Relaxed structures: I4/m Nb5Se4(110) on Fm-3m HfN(100)

4 cells of Nb5Se4(110) on 9 of HfN(100), with [1-1-1] along [01-3]; the film is strained by −0.4% and −4.6% in the plane and +2.1% along its normal. The learned potential PET-MAD placed the film on the substrate, for up to three pairs of terminations. DFT then relaxed up to 6 Å on each side of the interface, with the rest of the substrate held and the rest of the film rigid, and the same atoms of each slab alone.

The interface (54 Hf, 54 N, 40 Nb and 32 Se atoms), relaxed in r2SCAN+rVV10:
180
Lattice="3.192 6.3839 0 -12.7679 3.192 0 0 0 40.32" pbc="T T F"
N -12.761 3.192 7.202
N -9.569 3.192 7.202
N -6.377 3.192 7.202
N -3.185 3.192 7.202
N 0.007 3.192 7.202
N -9.569 6.384 7.202
N -6.377 6.384 7.202
N -3.185 6.384 7.202
N 0.007 6.384 7.202
Hf -4.783 1.596 7.404
Hf -1.591 1.596 7.404
Hf -11.167 4.788 7.404
Hf -7.975 4.788 7.404
Hf -4.783 4.788 7.404
Hf -1.591 4.788 7.404
Hf 1.601 4.788 7.404
Hf -7.975 7.98 7.404
Hf -4.783 7.98 7.404
N -4.784 1.595 9.542
N -1.592 1.595 9.542
N -11.168 4.787 9.542
N -7.976 4.787 9.542
N -4.784 4.787 9.542
N -1.592 4.787 9.542
N 1.6 4.787 9.542
N -7.976 7.979 9.542
N -4.784 7.979 9.542
Hf -12.766 3.191 9.563
Hf -9.574 3.191 9.563
Hf -6.382 3.191 9.563
Hf -3.19 3.191 9.563
Hf 0.002 3.191 9.563
Hf -9.574 6.383 9.563
Hf -6.382 6.383 9.563
Hf -3.19 6.383 9.563
Hf 0.002 6.383 9.563
N 0 0 11.815
Hf -4.788 1.596 11.815
Hf -1.596 1.596 11.815
N -9.576 3.192 11.815
N -6.384 3.192 11.815
N -3.192 3.192 11.815
N 0 3.192 11.815
Hf -11.172 4.788 11.815
Hf -7.98 4.788 11.815
Hf -4.788 4.788 11.815
Hf -1.596 4.788 11.815
Hf 1.596 4.788 11.815
N -9.576 6.384 11.815
N -6.384 6.384 11.815
N -3.192 6.384 11.815
N 0 6.384 11.815
Hf -7.98 7.98 11.815
Hf -4.788 7.98 11.815
N -4.783 1.593 14.025
N -1.599 1.597 14.027
N -11.167 4.789 14.019
N -7.971 4.79 14.025
N -7.988 7.974 14.014
N -4.785 7.973 14.01
Hf -0.001 0.014 14.098
Hf -9.566 3.185 14.094
Hf -6.37 3.191 14.112
Hf -3.186 3.188 14.106
Hf -0.01 3.186 14.091
N -4.774 4.789 14.063
N -1.591 4.793 14.077
N 1.591 4.789 14.051
Hf -9.589 6.377 14.094
Hf -6.374 6.381 14.083
Hf -3.185 6.388 14.092
Hf 0.003 6.393 14.102
Hf -4.769 1.605 16.306
Hf -1.597 1.608 16.301
Hf -11.189 4.788 16.283
Hf -7.986 4.805 16.299
Hf -4.784 4.812 16.343
Hf 1.584 4.758 16.329
Hf -7.965 7.961 16.279
Hf -4.765 7.984 16.269
N -9.571 3.194 16.387
N -6.37 3.21 16.428
N -0.003 3.191 16.433
Hf -1.602 4.776 16.372
N -9.58 6.381 16.394
N -6.379 6.383 16.393
N -3.177 6.388 16.396
N 0.007 6.375 16.381
N 3.181 6.368 16.368
N -3.193 3.204 16.456
N -8.004 8.001 18.433
N -4.737 8.031 18.417
N -4.754 1.622 18.515
N -1.582 1.567 18.523
Hf -12.743 3.187 18.541
N -11.159 4.727 18.509
Hf -9.558 3.179 18.557
Hf -6.385 3.217 18.598
N -7.99 4.775 18.561
N -4.809 4.799 18.629
N -1.602 4.792 18.591
N 1.59 4.759 18.587
Hf -9.6 6.354 18.641
Hf -0.001 6.359 18.608
Hf -3.196 3.197 18.721
Hf -6.395 6.443 18.679
Hf -3.214 6.407 18.662
Hf -0.039 3.151 18.751
Nb -1.667 4.703 20.972
Se -6.084 8.034 20.974
Nb 1.466 4.031 21.137
Nb -5.02 5.495 21.11
Se -9.217 8.823 21.121
Se 0.322 6.458 21.173
Se -2.904 7.091 21.159
Nb -8.052 6.311 21.394
Se -0.553 2.496 21.787
Se -3.755 3.269 21.753
Se -6.994 3.972 21.795
Se -10.188 4.907 21.884
Nb -4.401 8.146 23.016
Nb -7.473 8.935 23.025
Nb 2.09 6.64 23.056
Nb -1.127 7.416 23.066
Nb -3.268 5.535 23.445
Nb -0.06 4.781 23.466
Nb -9.641 7.161 23.532
Nb -6.454 6.318 23.561
Nb 0.978 2.197 23.985
Nb -2.178 2.975 23.966
Nb -5.384 3.733 23.967
Nb -8.562 4.532 23.991
Se 0.48 7.056 25.121
Se -2.732 7.828 25.1
Se -5.897 8.644 25.139
Se -9.084 9.449 25.112
Nb 1.636 4.781 25.835
Nb -1.555 5.579 25.835
Nb -4.747 6.377 25.835
Nb -7.939 7.175 25.835
Se -0.449 3.164 25.953
Se -3.641 3.962 25.953
Se -6.833 4.76 25.953
Se -10.025 5.558 25.953
Se 1.898 5.861 28.193
Se -1.294 6.659 28.193
Se -4.486 7.457 28.193
Se -7.678 8.255 28.193
Nb -0.188 4.244 28.312
Nb -3.38 5.042 28.312
Nb -6.572 5.84 28.312
Nb -9.764 6.638 28.312
Se 0.961 2.015 29.081
Se -2.231 2.813 29.081
Se -5.423 3.611 29.081
Se -8.615 4.409 29.081
Nb 0.455 6.905 30.153
Nb -2.737 7.703 30.153
Nb -5.929 8.501 30.153
Nb -9.121 9.299 30.153
Nb 1.515 4.281 30.582
Nb -1.676 5.079 30.582
Nb -4.868 5.877 30.582
Nb -8.06 6.675 30.582
Nb -0.616 2.447 31.231
Nb -3.808 3.245 31.231
Nb -7 4.043 31.231
Nb -10.192 4.841 31.231
Se 2.058 6.497 32.283
Se -1.135 7.295 32.283
Se -4.326 8.093 32.283
Se -7.518 8.891 32.283
Nb -0.009 4.967 32.704
Nb -3.201 5.766 32.704
Nb -6.393 6.563 32.704
Nb -9.585 7.361 32.704
Se 1.115 2.637 33.282
Se -2.077 3.435 33.282
Se -5.269 4.233 33.282
Se -8.461 5.031 33.282

The strained slab of I4/m Nb5Se4(110) alone (40 Nb and 32 Se atoms), relaxed in r2SCAN+rVV10:
72
Lattice="3.192 6.3839 0 -12.7679 3.192 0 0 0 25.6" pbc="T T F"
Se 0.393 6.479 6.453
Se -5.991 8.075 6.452
Se -2.838 7.047 6.734
Se -9.222 8.645 6.732
Nb 1.35 4.093 7.206
Nb -1.506 4.815 7.222
Nb -5.035 5.689 7.205
Nb -7.89 6.412 7.222
Se -0.569 2.424 7.63
Se -3.728 3.361 7.57
Se -6.954 4.021 7.63
Se -10.112 4.957 7.571
Nb 1.939 6.561 8.64
Nb -0.934 7.344 8.638
Nb -4.446 8.158 8.639
Nb -7.318 8.939 8.637
Nb -3.203 5.563 9.237
Nb -9.587 7.159 9.238
Nb -0.033 4.705 9.411
Nb -6.417 6.3 9.411
Nb 1.072 2.155 9.74
Nb -2.151 2.956 9.747
Nb -5.312 3.75 9.739
Nb -8.535 4.552 9.747
Se -2.668 7.781 10.706
Se -9.052 9.377 10.707
Se -5.848 8.633 10.85
Se 0.536 7.037 10.85
Nb 1.687 4.786 11.629
Nb -1.505 5.584 11.629
Nb -4.697 6.382 11.629
Nb -7.889 7.18 11.629
Se -0.399 3.169 11.747
Se -3.591 3.967 11.747
Se -6.783 4.765 11.747
Se -9.975 5.563 11.747
Se 1.948 5.867 13.987
Se -1.244 6.665 13.987
Se -4.436 7.463 13.987
Se -7.628 8.261 13.987
Nb -0.138 4.249 14.106
Nb -3.33 5.047 14.106
Nb -6.522 5.845 14.106
Nb -9.714 6.643 14.106
Se 1.011 2.02 14.876
Se -2.181 2.818 14.876
Se -5.373 3.616 14.876
Se -8.565 4.414 14.876
Nb 0.505 6.91 15.947
Nb -2.687 7.708 15.947
Nb -5.879 8.506 15.947
Nb -9.071 9.304 15.947
Nb 1.565 4.287 16.376
Nb -1.626 5.085 16.376
Nb -4.818 5.883 16.376
Nb -8.01 6.681 16.376
Nb -0.566 2.453 17.025
Nb -3.758 3.251 17.025
Nb -6.95 4.049 17.025
Nb -10.142 4.847 17.025
Se 2.108 6.503 18.078
Se -1.084 7.301 18.078
Se -4.276 8.099 18.078
Se -7.468 8.897 18.078
Nb 0.041 4.973 18.498
Nb -3.151 5.771 18.498
Nb -6.343 6.569 18.498
Nb -9.535 7.367 18.498
Se 1.165 2.642 19.076
Se -2.027 3.44 19.076
Se -5.219 4.238 19.076
Se -8.411 5.036 19.076
